Relaxed structures: amorphous SiO2/HfO2 with an oxide layer of 75% Po and 25% Sr

Each slab has the added oxide between SiO2 below and HfO2 above. Learned potentials melted, quenched and relaxed it. DFT then relaxed only its middle, for up to 12 steps.

A slab (Hf24O110Po6Si24Sr2), relaxed in r2SCAN:
166
Lattice="10.5 0 0 0 10.5 0 0 0 30" pbc="T T F"
O 10.183 8.895 5.434
O 0.717 1.18 5.658
O 9.416 6.224 5.706
O 10.373 3.712 5.783
O 7.665 4.291 6.055
Si 0.645 10.102 6.13
O 4.187 0.811 6.152
O 5.076 3.48 6.197
Si 9.2 7.764 6.2
O 2.51 2.918 6.334
O 7.568 8.087 6.254
O 2.205 9.547 6.285
Si 9.216 4.729 6.359
Si 0.905 2.618 6.46
O 4.89 8.663 6.607
Si 3.995 2.358 6.726
Si 6.223 4.49 6.803
O 5.842 6.102 6.765
Si 3.746 9.859 6.826
Si 6.169 7.696 7.063
O 10.27 10.38 7.463
O 9.73 7.758 7.735
O 9.373 4.705 7.989
O 0.59 2.769 8.08
O 4.166 2.169 8.347
O 6.368 3.982 8.331
O 3.679 10.112 8.446
Si 9.988 9.17 8.477
O 6.127 0.39 8.628
O 6.428 7.874 8.687
Si 10.389 3.931 9.002
Si 4.596 0.791 9.109
O 0.977 9.071 9.097
O 3.271 6.609 9.153
O 8.571 9.499 9.154
Si 7.453 0.158 9.565
O 1.319 4.673 9.589
O 8.261 1.511 9.828
Si 5.78 4.171 9.817
Si 2.809 5.216 9.946
O 4.127 4.242 9.957
O 6.416 5.594 10.23
Si 6.431 7.179 10.166
O 9.47 3.686 10.264
Si 3.557 7.377 10.596
O 4.266 1.01 10.663
O 6.54 3.026 10.666
O 2.955 8.853 10.734
Si 1.423 9.308 10.676
O 0.926 0.343 10.932
Si 8.23 2.8 10.932
O 5.091 7.655 10.946
O 6.806 10.126 11.004
O 7.68 7.662 11.079
O 2.858 6.076 11.413
O 9.2 9.721 11.714
Si 7.731 9.078 11.844
Si 10.171 0.474 11.95
O 9.407 1.851 11.941
O 0.927 8.511 12.067
O 8.09 3.761 12.326
Po 4.694 1.051 12.669
O 4.632 2.966 13.061
O 2.865 0.675 13.215
Po 9.937 3.71 13.333
O 7.332 8.995 13.396
O 0.248 0.165 13.463
Si 0.605 9.02 13.591
O 5.242 6.004 14.102
Sr 3.212 4.535 14.224
O 9.788 8.283 14.155
Sr 6.616 3.851 14.34
O 1.342 2.847 14.404
O 9.209 5.228 14.423
O 8.886 2.453 14.491
Si 8.314 8.765 14.717
O 1.748 9.082 14.714
Hf 1.728 1.014 14.981
O 7.771 7.467 15.496
O 8.307 10.099 15.572
O 6.024 1.797 15.652
Po 5.468 6.945 15.816
O 3.418 1.022 16.016
Hf 8.745 5.721 16.301
O 3.608 6.006 16.305
O 0.178 0.96 16.365
Po 8.663 1.557 16.353
O 4.112 3.484 16.404
O 6.559 5.375 16.421
Si 4.684 1.947 16.519
Po 1.704 7.612 16.59
O 8.271 3.863 16.934
O 0.094 5.66 17.042
O 0.304 8.786 17.329
O 3.19 8.795 17.261
Hf 3.829 4.804 17.987
O 4.884 1.368 18.095
O 8.184 6.588 18.155
O 2.171 3.656 18.445
O 9.29 1.484 18.505
O 5.317 6.308 18.469
O 2.126 6.384 18.471
O 2 0.638 18.65
O 5.437 3.764 18.605
Hf 3.809 10.144 18.622
Hf 7.174 4.767 18.72
O 5.805 9.36 18.749
Hf 0.105 10.336 18.683
Hf 0.583 4.837 18.869
O 8.583 9.483 18.891
O 9.164 4.343 19.236
Si 7.134 9.77 19.581
Po 8.896 7.424 19.946
O 0.572 8.718 19.913
O 3.665 8.619 19.995
Hf 2.144 2.161 20.11
Hf 5.389 2.273 20.072
Hf 5.32 7.368 20.119
Hf 9.18 2.507 20.213
O 7.225 3.2 20.195
Hf 2.047 7.431 20.232
O 7.054 0.643 20.424
O 0.537 3.344 20.38
O 3.87 0.708 20.486
O 3.747 3.262 20.479
O 7.189 5.992 20.493
O 0.411 6.06 20.508
O 0.174 0.815 20.569
O 3.756 6.12 20.625
O 7.139 8.502 20.639
O 2.003 1.884 22.229
O 5.502 1.882 22.229
O 9.009 1.886 22.231
O 2.002 7.134 22.227
O 5.506 7.13 22.225
O 9.013 7.136 22.228
O 2 4.606 22.426
O 5.502 4.604 22.422
O 9.003 4.607 22.422
O 2.004 9.857 22.428
O 5.503 9.854 22.423
O 9.005 9.857 22.427
Hf 0.254 0.472 22.715
Hf 3.752 0.47 22.714
Hf 7.253 0.469 22.714
Hf 0.252 5.723 22.711
Hf 3.75 5.719 22.707
Hf 7.251 5.719 22.71
Hf 1.999 3.134 23.814
Hf 5.5 3.132 23.814
Hf 9.003 3.136 23.814
Hf 2.003 8.383 23.814
Hf 5.503 8.38 23.812
Hf 9.006 8.385 23.816
O 0.253 1.842 24.187
O 3.751 1.837 24.187
O 7.249 1.837 24.185
O 0.249 4.284 24.241
O 3.751 4.278 24.235
O 7.251 4.28 24.237
O 0.253 7.09 24.188
O 3.754 7.085 24.181
O 7.254 7.087 24.181
O 0.255 9.532 24.244
O 3.755 9.527 24.239
O 7.251 9.529 24.24

A slab (Hf24O110Po6Si24Sr2), relaxed in r2SCAN:
166
Lattice="10.5 0 0 0 10.5 0 0 0 30" pbc="T T F"
O 1.71 0.561 5.474
O 2.025 3.406 5.601
O 8.828 3.955 5.912
O 2.77 6.049 5.864
O 9.518 6.581 5.854
O 10.242 9.147 5.947
O 4.935 7.755 5.977
O 2.35 8.626 5.981
Si 1.447 2 6.195
O 10.325 1.927 6.317
Si 1.227 9.735 6.317
O 7.623 1.511 6.422
Si 3.375 7.465 6.432
O 7.717 8.217 6.528
Si 2.111 4.739 6.577
Si 9.323 7.994 6.636
Si 8.882 2.516 6.689
Si 9.522 5.212 6.696
Si 6.15 8.318 6.948
O 5.924 9.937 7.04
O 0.576 4.932 7.076
Si 6.875 0.625 7.588
O 2.175 1.933 7.652
O 3.033 4.495 7.873
O 1.116 10.161 7.907
O 8.635 5.38 8.064
O 3.365 7.484 8.057
O 9.944 7.774 8.142
O 8.842 2.826 8.287
O 5.944 7.46 8.328
O 8.086 10.448 8.434
O 5.98 1.523 8.581
Si 1.67 0.915 8.804
Si 8.258 4.146 9.039
Si 4.543 7.228 9.147
O 6.67 3.954 9.262
Si 3.399 4.417 9.435
O 2.93 0.276 9.595
Si 5.807 2.677 9.669
O 4.283 3.1 9.732
O 4.255 5.757 9.782
Si 9.959 7.816 9.774
O 0.837 1.784 9.912
Si 8.317 10.307 10.057
O 9.572 9.333 10.233
O 2.119 4.093 10.379
O 8.767 6.809 10.355
O 4.643 8.256 10.38
O 0.845 7.457 10.495
O 8.715 3.858 10.616
O 6.947 9.665 10.644
O 8.717 1.148 10.901
O 6.478 2.285 11.068
Si 1.548 2.724 11.072
Si 3.107 0.227 11.199
Si 5.548 9.216 11.311
Si 8.051 2.542 11.409
O 4.676 0.06 11.575
O 2.678 1.723 11.738
O 2.275 9.563 11.887
O 0.639 3.239 12.303
Po 8.306 6.388 12.29
Po 1.156 7.975 12.589
O 5.855 8.45 12.709
O 2.317 6.37 12.841
O 8.654 8.217 12.894
O 8.094 2.871 12.982
O 10.091 5.936 12.988
O 5.507 2.502 13.571
Po 1.279 4.6 13.75
Si 6.93 2.931 14.172
Po 7.066 9.309 14.176
O 2.964 3.525 14.302
Po 3.749 1.676 14.373
O 2.114 8.709 14.538
O 6.905 4.463 14.733
O 1.537 0.922 14.837
O 7.127 7.536 15.152
O 5.417 9.924 15.206
O 7.42 1.862 15.289
O 10.288 3.797 15.27
Si 1.349 9.895 15.339
O 10.225 9.598 15.384
Sr 9.761 1.54 16.096
O 4.539 1.865 16.206
Hf 6.803 5.8 16.169
Si 10.276 4.804 16.531
Sr 3.804 8.234 16.459
O 7.912 10.017 16.486
O 1.151 5.62 16.642
O 8.881 5.672 16.59
Hf 6.213 0.864 16.735
O 4.969 6.079 16.749
Po 9.125 8.461 16.902
O 1.887 9.817 16.864
O 10.158 4.078 18.026
O 6.754 4.808 18.034
O 5.622 10.07 18.144
O 6.994 1.952 18.166
O 7.488 7.351 18.232
O 0.196 1.397 18.354
O 10.159 9.256 18.427
O 3.155 4.027 18.479
O 3.111 6.592 18.511
Hf 4.783 5.205 18.652
Hf 1.5 5.287 18.787
Hf 8.545 5.367 18.835
O 10.255 6.571 18.785
O 3.357 9.252 18.818
Hf 1.519 10.403 18.803
O 3.383 1.065 18.851
Si 4.585 10.327 19.365
Hf 6.884 2.411 20.05
Hf 10.207 2.383 20.017
O 5.104 3.593 20.005
O 8.498 3.728 20.003
Hf 3.204 2.646 20.053
O 1.339 3.694 20.12
Hf 6.838 7.991 20.142
Hf 3.211 7.76 20.159
Hf 10.111 8.004 20.195
O 5.052 6.42 20.313
O 1.404 8.937 20.275
O 5.05 9.017 20.415
O 8.416 9.026 20.415
O 5.146 1.013 20.485
O 1.463 1.161 20.568
O 8.534 1.262 20.58
O 1.624 6.362 20.575
O 8.359 6.425 20.562
O 3.263 2.277 22.21
O 6.763 2.285 22.216
O 10.257 2.281 22.205
O 3.271 7.526 22.206
O 6.778 7.533 22.21
O 10.262 7.527 22.201
O 3.268 4.998 22.406
O 6.767 5.005 22.413
O 10.267 4.999 22.402
O 3.27 10.25 22.398
O 6.768 10.254 22.405
O 10.264 10.254 22.395
Hf 1.516 0.866 22.684
Hf 5.018 0.869 22.696
Hf 8.516 0.873 22.69
Hf 1.517 6.112 22.688
Hf 5.018 6.117 22.695
Hf 8.52 6.12 22.692
Hf 3.264 3.528 23.798
Hf 6.765 3.534 23.802
Hf 10.263 3.529 23.794
Hf 3.269 8.78 23.788
Hf 6.773 8.782 23.794
Hf 10.268 8.781 23.784
O 1.508 2.232 24.159
O 5.011 2.235 24.172
O 8.516 2.239 24.168
O 1.515 4.675 24.222
O 5.012 4.678 24.226
O 8.517 4.683 24.223
O 1.517 7.484 24.154
O 5.023 7.485 24.165
O 8.528 7.489 24.167
O 1.519 9.926 24.209
O 5.018 9.926 24.218
O 8.521 9.932 24.216

A slab (Hf24O110Po6Si24Sr2), relaxed in r2SCAN:
166
Lattice="10.5 0 0 0 10.5 0 0 0 30" pbc="T T F"
O 8.546 9.016 5.454
O 9.991 1.163 5.651
O 8.214 6.169 5.684
O 1.482 3.083 6.08
O 9.409 3.753 6.097
Si 7.879 7.685 6.218
Si 9.007 10.452 6.206
O 6.736 4.058 6.28
O 7.59 0.715 6.423
Si 10.462 2.546 6.44
O 2.165 5.665 6.363
O 6.249 7.796 6.373
Si 8.198 4.75 6.527
O 4.088 3.887 6.7
O 3.49 7.952 6.667
Si 2.477 4.132 6.848
O 5.176 10.099 6.889
Si 4.969 8.501 7.111
Si 5.566 3.624 7.328
Si 2.273 7.023 7.261
O 0.841 7.789 7.31
Si 6.334 0.602 7.441
O 9.816 9.944 7.531
O 5.664 2.043 7.641
O 8.616 7.689 7.655
O 10.492 2.224 8.023
Si 10.016 8.405 8.032
O 8.33 4.993 8.144
O 2.137 4.033 8.432
O 5.89 4.426 8.727
O 4.992 8.235 8.7
O 6.987 0.029 8.806
O 2.608 6.528 8.786
Si 7.31 4.896 9.408
Si 0.08 2.278 9.624
O 3.783 2.316 9.607
O 10.181 8.211 9.594
O 3.363 10.13 9.654
Si 3.083 3.76 9.804
O 1.368 1.359 10.025
Si 4.385 8.916 10.043
Si 2.947 1.068 10.289
O 9.279 1.612 10.299
O 0.033 3.814 10.259
O 3.894 5.099 10.304
O 7.148 6.211 10.329
Si 2.909 6.415 10.33
Si 6.925 10.361 10.411
O 7.717 3.712 10.451
O 3.621 7.747 10.898
O 5.607 9.542 10.879
O 8.236 9.58 10.88
Si 9.589 8.701 11.011
O 6.825 1.318 11.106
O 1.546 6.003 11.141
Si 8.12 2.332 11.207
O 2.265 3.541 11.221
Si 0.96 4.48 11.432
O 0.327 9.469 11.639
O 3.335 1.031 11.848
O 9.015 7.37 11.783
Si 7.552 6.603 11.867
O 6.377 7.39 12.632
O 8.519 2.318 12.766
O 7.943 5.333 12.826
O 0.376 4.434 12.925
O 4.409 3.273 13.114
Po 0.597 0.197 13.342
Si 3.665 1.768 13.274
O 4.924 0.926 13.909
Po 4.369 5.14 13.861
O 2.239 9.618 13.877
O 2.248 1.889 14.011
Po 9.612 5.864 13.96
O 10.161 8.884 13.96
Po 6.838 1.776 14.268
O 7.539 10.328 14.328
Po 6.383 8.609 14.531
O 8.062 7.549 15.007
O 2.893 4.891 15.184
O 3.241 7.602 15.216
O 10.435 0.543 15.337
O 9.21 4.498 15.301
Si 2.713 9.129 15.33
O 5.526 4.673 15.404
Sr 0.716 2.948 15.594
O 0.155 6.988 15.934
Po 9.815 8.982 15.887
O 3.858 10.067 15.943
O 7.019 1.887 16.261
O 3.631 2.135 16.549
O 1.534 9.048 16.526
Hf 2.078 6.61 16.61
O 6.2 8.61 16.568
Sr 7.493 5.306 16.926
Hf 4.014 4.1 17.023
Si 3.93 0.667 17.12
O 1.547 4.718 17.143
O 3.953 6.058 17.693
O 5.309 0.463 17.979
O 5.626 3.592 18.107
O 8.303 3.417 18.234
O 2.921 0.202 18.335
Hf 6.922 1.96 18.31
O 7.865 7.337 18.349
O 7.884 0.07 18.412
Hf 6.668 8.942 18.428
O 1.983 7.302 18.507
O 0.16 0.303 18.75
O 3.166 3.626 18.788
Hf 1.449 9.28 18.865
Hf 1.407 4.659 19.154
O 10.123 5.609 19.298
O 5.03 8.643 19.524
O 0.424 3.123 19.728
Hf 3.912 6.881 19.722
O 10.334 8.61 19.905
Hf 9.191 0.006 19.99
Hf 9.1 3.759 20.013
Hf 8.958 7.097 20.017
Hf 4.128 0.289 20.066
O 5.633 1.793 20.07
O 5.127 5.451 20.132
Hf 4.558 3.517 20.164
O 8.255 1.868 20.391
O 7.83 8.934 20.468
O 2.662 9.162 20.459
O 3.075 1.862 20.59
O 7.956 5.391 20.588
O 2.515 5.552 20.551
O 3.933 0.16 22.156
O 9.185 0.162 22.165
O 3.932 3.664 22.158
O 9.182 3.665 22.165
O 3.933 7.163 22.156
O 9.184 7.161 22.163
O 1.405 0.167 22.356
O 6.657 0.169 22.355
O 1.403 3.667 22.353
O 6.656 3.668 22.356
O 1.406 7.166 22.355
O 6.658 7.168 22.358
Hf 2.519 1.918 22.64
Hf 7.771 1.918 22.648
Hf 2.52 5.417 22.641
Hf 7.772 5.418 22.649
Hf 2.521 8.917 22.641
Hf 7.773 8.918 22.648
Hf 5.184 0.166 23.741
Hf 10.437 0.167 23.748
Hf 5.184 3.667 23.742
Hf 10.437 3.666 23.747
Hf 5.184 7.167 23.743
Hf 10.437 7.166 23.747
O 3.889 1.915 24.111
O 9.141 1.918 24.12
O 3.891 5.418 24.112
O 9.142 5.418 24.123
O 3.891 8.915 24.114
O 9.143 8.914 24.122
O 1.083 1.918 24.169
O 6.33 1.917 24.169
O 1.084 5.416 24.167
O 6.331 5.417 24.17
O 1.083 8.918 24.168
O 6.331 8.919 24.169

A slab (Hf24O110Po6Si24Sr2), relaxed in r2SCAN:
166
Lattice="10.5 0 0 0 10.5 0 0 0 30" pbc="T T F"
O 1.194 2.421 5.442
O 9.444 0.815 5.801
O 1.853 4.984 5.824
O 3.773 2.955 5.867
O 1.628 7.661 5.919
O 3.962 6.274 6.146
O 5.391 8.342 6.075
O 7.312 9.922 6.1
O 5.031 0.62 6.216
Si 2.246 3.444 6.159
O 1.341 10.381 6.22
Si 0.433 1.247 6.263
O 9.752 8.802 6.39
Si 2.404 6.354 6.514
O 6.418 5.698 6.647
Si 0.856 8.887 6.658
Si 5.823 9.786 6.689
Si 8.786 10.09 6.653
Si 4.861 2.137 6.774
O 6.269 3.005 6.786
Si 5.295 6.881 6.789
Si 6.443 4.4 7.639
O 0.125 1.775 7.767
O 2.088 3.343 7.758
O 2.34 6.485 8.143
O 4.353 1.982 8.325
O 1.108 8.76 8.255
O 5.719 9.681 8.318
O 8.699 10.322 8.268
O 5.27 7.155 8.391
O 5.158 4.375 8.634
Si 0.986 2.712 8.747
O 7.704 4.504 8.67
Si 1.553 7.498 9.157
Si 5.941 8.342 9.247
Si 4.552 3.108 9.442
O 0.121 3.906 9.394
O 7.524 8.313 9.557
O 0.284 6.648 9.698
Si 8.301 9.757 9.744
O 1.55 1.679 9.876
O 3.235 3.674 10.166
Si 7.765 4.417 10.333
O 2.495 8.012 10.332
O 7.29 0.333 10.438
Si 0.135 5.202 10.382
O 5.482 2.364 10.52
O 5.097 8.64 10.575
O 8.038 2.828 10.65
O 9.521 9.477 10.758
O 9.109 5.126 10.977
Si 6.856 1.744 11.066
O 6.444 4.904 11.156
Si 3.828 7.889 11.234
O 4.266 6.356 11.308
Si 1.876 1.289 11.411
O 1.388 5.031 11.429
O 3.262 0.51 11.641
Si 2.681 4.03 11.638
O 0.615 0.524 12.036
Si 5.229 5.399 12.213
O 1.913 2.709 12.251
Si 10.011 9.811 12.293
O 3.995 4.296 12.555
O 3.524 8.59 12.649
O 6.885 1.876 12.66
Sr 9.526 2.474 12.868
O 0.275 8.511 12.896
Si 3.781 10.175 12.966
O 8.936 0.065 13.194
O 5.299 10.373 13.362
O 5.835 6.028 13.512
O 1.333 6.255 14.086
O 2.746 0.092 14.169
Si 0.345 7.547 14.227
Po 6.889 0.838 14.447
O 7.975 2.659 14.758
O 9.411 7.132 14.758
O 0.104 3.045 14.979
Po 1.619 4.408 15.174
Po 6.934 5.764 15.51
O 1.045 8.49 15.491
O 5.365 1.623 15.622
Po 2.71 9.604 15.946
O 5.324 4.717 16.084
Hf 9.094 2.844 16.406
O 8.425 0.954 16.659
O 1.764 0.564 16.765
O 7.931 4.421 16.84
O 0.543 4.954 16.753
O 7.071 7.353 16.787
Hf 4.704 2.967 16.889
O 2.83 3.797 16.859
Sr 9.705 7.543 17.034
O 3.79 1.751 18.304
Po 7.457 0.589 18.527
O 8.765 2.777 18.542
O 5.985 2.908 18.464
O 3.046 6.242 18.503
O 8.518 9.295 18.504
O 3.204 9.439 18.535
Hf 1.755 4.559 18.573
O 5.933 9.405 18.633
O 0.949 2.555 18.678
O 5.965 5.941 18.749
O 8.476 6.095 18.783
O 0.598 6.335 18.815
O 0.691 9.434 18.77
Hf 2.046 0.739 18.911
Hf 7.397 4.365 19.032
Hf 7.108 7.716 18.981
Hf 2.027 7.873 19.251
O 3.415 3.973 19.769
O 8.786 0.796 20.165
Hf 4.694 2.366 20.15
Hf 10.037 2.584 20.206
Po 4.487 5.868 20.167
Hf 4.641 9.567 20.227
Hf 9.799 6.088 20.349
Hf 9.838 9.506 20.279
O 3.394 0.738 20.503
O 8.66 7.841 20.513
O 5.983 0.787 20.619
O 8.735 4.267 20.576
O 0.768 4.369 20.558
O 3.404 7.936 20.634
O 0.741 0.815 20.661
O 5.985 4.171 20.692
O 5.971 7.829 20.681
O 0.702 7.831 20.812
O 4.863 2.548 22.385
O 10.113 2.549 22.383
O 4.862 6.051 22.384
O 10.112 6.051 22.382
O 4.862 9.549 22.382
O 10.112 9.551 22.382
O 2.141 2.542 22.58
O 7.391 2.543 22.58
O 2.141 6.041 22.579
O 7.391 6.041 22.581
O 2.14 9.542 22.579
O 7.39 9.542 22.579
Hf 1.027 0.792 22.868
Hf 6.277 0.792 22.867
Hf 1.028 4.292 22.867
Hf 6.278 4.294 22.869
Hf 1.028 7.792 22.866
Hf 6.278 7.792 22.868
Hf 3.613 2.541 23.969
Hf 8.864 2.543 23.969
Hf 3.613 6.041 23.968
Hf 8.864 6.042 23.967
Hf 3.614 9.541 23.967
Hf 8.864 9.542 23.968
O 4.909 0.794 24.34
O 10.159 0.797 24.341
O 4.908 4.296 24.34
O 10.159 4.298 24.338
O 4.909 7.797 24.341
O 10.159 7.797 24.338
O 2.469 0.791 24.393
O 7.719 0.792 24.392
O 2.468 4.291 24.394
O 7.718 4.292 24.396
O 2.468 7.791 24.392
O 7.719 7.792 24.393

A slab (Hf24O110Po6Si24Sr2), relaxed in r2SCAN:
166
Lattice="10.5 0 0 0 10.5 0 0 0 30" pbc="T T F"
O 4.05 3.231 5.481
O 6.595 4.036 5.553
O 1.349 4.02 5.733
O 7.47 6.649 5.744
O 6.12 1.372 5.89
O 5.039 7.69 5.899
O 3.249 5.728 5.963
Si 5.555 2.891 6.065
O 6.96 9.418 6.1
Si 2.902 4.169 6.213
O 9.084 4.483 6.152
Si 7.578 5.099 6.317
Si 6.583 7.89 6.38
O 8.576 0.774 6.572
Si 0.034 3.964 6.717
Si 3.808 7.034 6.727
Si 7.029 0.372 6.826
O 2.605 8.134 6.837
O 0.008 2.388 7.105
O 0.534 10.145 7.069
Si 9.966 0.881 7.382
O 5.448 2.96 7.672
Si 1.488 8.949 7.723
O 2.979 3.756 7.804
O 0.316 5.029 7.909
O 6.995 5.216 7.853
O 6.71 7.757 8.004
O 4.504 6.445 8.101
O 0.514 7.755 8.279
O 6.599 0.377 8.451
Si 4.164 3.02 8.629
Si 6.077 6.374 8.571
O 2.411 9.719 8.809
O 9.461 0.794 8.911
Si 0.559 6.25 8.92
O 3.743 1.508 9.037
Si 7.809 0.79 9.525
O 2.127 6.335 9.553
Si 2.794 0.437 9.828
O 4.544 3.905 9.883
O 7.463 2.327 10.034
O 10.143 5.899 10.195
O 6.055 6.109 10.16
O 1.368 1.032 10.348
O 8.053 10.332 10.759
Si 5.178 4.935 10.89
Si 2.386 6.063 11.124
O 3.627 10.485 11.148
O 0.02 8.859 11.279
Po 10.199 0.354 11.395
Si 7.586 3.159 11.428
O 8.855 4.139 11.366
O 1.476 4.778 11.479
O 3.917 5.676 11.624
Si 10.292 4.965 11.691
O 6.304 4.156 11.794
O 1.879 7.263 12.146
O 3.987 2.44 12.351
Si 4.093 0.877 12.45
Si 0.354 7.771 12.461
O 7.744 2.043 12.62
O 9.947 6.401 12.561
O 5.627 0.305 12.786
O 0.095 3.972 13.084
O 0.477 0.491 13.335
Si 7.057 0.753 13.411
Po 7.488 6.248 13.391
O 8.245 10.078 13.46
O 3.128 0.41 13.748
Sr 2.835 3.976 13.786
O 10.481 8.515 13.861
O 5.702 6.718 14.145
Si 1.663 0.727 14.43
Si 9.049 9.053 14.472
O 7.993 4.783 14.6
Po 9.767 3.039 14.69
O 8.203 7.678 14.67
O 1.314 2.304 14.833
O 6.796 1.214 14.929
O 3.929 2.429 15.69
O 3.918 5.21 15.738
O 1.622 10.463 15.847
Po 4.954 0.646 15.931
O 0.032 4.445 15.878
O 3.409 8.219 15.927
O 9.246 9.695 15.921
Hf 5.011 7.003 15.986
O 9.674 1.783 16.603
Po 9.252 5.834 16.841
O 6.116 8.549 16.787
Hf 4.793 3.909 16.963
Si 9.233 0.336 17.102
O 6.03 5.64 17.144
O 5.723 1.925 17.278
Po 2.275 8.994 17.394
Sr 1.571 1.968 17.604
O 0.426 6.607 17.674
O 3.737 10.451 17.722
O 7.779 0.281 17.841
O 8.555 4.519 18.232
O 3.343 3.996 18.336
O 10.213 10.35 18.282
O 8.316 7.195 18.45
O 3.025 7.123 18.471
O 0.604 3.846 18.559
Hf 7.013 8.917 18.574
O 5.97 3.708 18.818
Hf 1.653 5.441 18.872
Hf 6.72 1.698 19.103
Hf 6.82 5.6 19.135
O 5.837 7.472 19.296
O 1.97 0.158 19.379
O 5.806 10.301 19.397
Hf 3.889 0.337 20.112
Hf 9.689 3.745 20.069
Hf 4.299 3.669 20.228
Hf 4.118 7.117 20.204
Hf 9.536 7.334 20.217
Hf 0.187 0.084 20.251
O 8.081 2.369 20.337
O 0.225 5.62 20.284
O 5.303 1.919 20.445
O 0.136 2.045 20.377
O 0.487 8.584 20.374
O 5.353 5.421 20.516
O 8.172 8.901 20.466
O 2.924 2.136 20.647
O 2.864 5.433 20.576
O 8.178 5.511 20.636
O 3.419 8.95 20.66
O 4.117 0.248 22.27
O 9.365 0.249 22.264
O 4.114 3.744 22.271
O 9.363 3.746 22.266
O 4.112 7.243 22.265
O 9.361 7.244 22.259
O 1.587 0.248 22.465
O 6.834 0.244 22.461
O 1.584 3.745 22.465
O 6.833 3.743 22.464
O 1.58 7.246 22.454
O 6.831 7.245 22.453
Hf 7.949 1.994 22.748
Hf 2.697 5.497 22.749
Hf 7.947 5.495 22.743
Hf 2.698 8.995 22.746
Hf 7.947 8.994 22.741
Hf 2.7 1.997 22.755
Hf 0.109 7.245 23.846
Hf 5.361 7.242 23.849
Hf 0.111 0.244 23.852
Hf 5.362 0.242 23.855
Hf 0.109 3.745 23.854
Hf 5.361 3.744 23.856
O 4.063 1.998 24.235
O 9.312 1.997 24.226
O 4.062 5.498 24.226
O 9.31 5.5 24.222
O 4.064 8.993 24.221
O 9.313 8.996 24.216
O 1.254 1.996 24.279
O 6.506 1.992 24.275
O 1.253 5.498 24.273
O 6.506 5.496 24.27
O 1.255 8.992 24.271
O 6.507 8.991 24.271
